Relaxed structures from a DFT study of the gas-phase reaction Ru(dmpd)2 + Si(NH2)4 → Ru(NHSi(NH2)3)(dmpd) + Hdmpd; second reactant: a molecular model of an amino group, surface modeled: silicon nitride, Hdmpd: 2,4-dimethyl-1,3-pentadiene, dmpd: 2,4-dimethylpentadienyl

They can include metastable forms and fragments. Learned potentials proposed many of the starting structures.

The products' complex (14 C, 30 H, 4 N, 1 Ru and 1 Si atoms, singlet), relaxed in ωB97X-D3(BJ):
50
pbc="F F F"
Ru 0.185 0.259 0.171
C 1.885 -0.66 1.255
H 2.747 -1.054 0.707
H 1.407 -1.387 1.905
C 1.91 0.726 1.52
C 3.148 1.552 1.243
H 3.606 1.817 2.21
H 2.926 2.49 0.711
H 3.896 0.984 0.676
C 0.755 1.458 1.945
H 0.875 2.545 2
C -0.567 0.961 2.14
C -0.869 -0.406 1.96
H -1.928 -0.658 1.855
H -0.261 -1.195 2.392
C -1.681 1.943 2.413
H -1.969 1.857 3.473
H -1.388 2.984 2.224
H -2.57 1.7 1.814
C 0.406 -0.274 -3.027
H -0.439 0.325 -3.39
H 1.089 -0.423 -3.88
C 1.167 0.419 -1.911
C 2.65 0.117 -1.956
H 3.216 0.678 -1.204
H 2.827 -0.958 -1.789
H 3.065 0.359 -2.95
C 0.751 1.66 -1.386
H 1.487 2.423 -1.109
C -0.611 1.904 -1.002
C -1.541 0.824 -0.974
H -2.492 1.024 -0.47
H -1.592 0.068 -1.754
C -0.982 3.289 -0.531
H -1.164 3.919 -1.418
H -1.907 3.284 0.058
H -0.18 3.764 0.055
N -1.414 -3.658 1.432
H -1.758 -3.183 2.251
H -0.679 -4.307 1.667
Si -1.347 -2.83 -0.095
N -2.904 -2.055 -0.11
H -3.105 -1.419 -0.865
H -3.702 -2.647 0.071
N -0.189 -1.675 -0.52
H 0.685 -2.12 -0.767
H 0.028 -1.256 -2.701
N -1.037 -4.166 -1.162
H -0.877 -3.981 -2.14
H -1.561 -5.019 -1.036
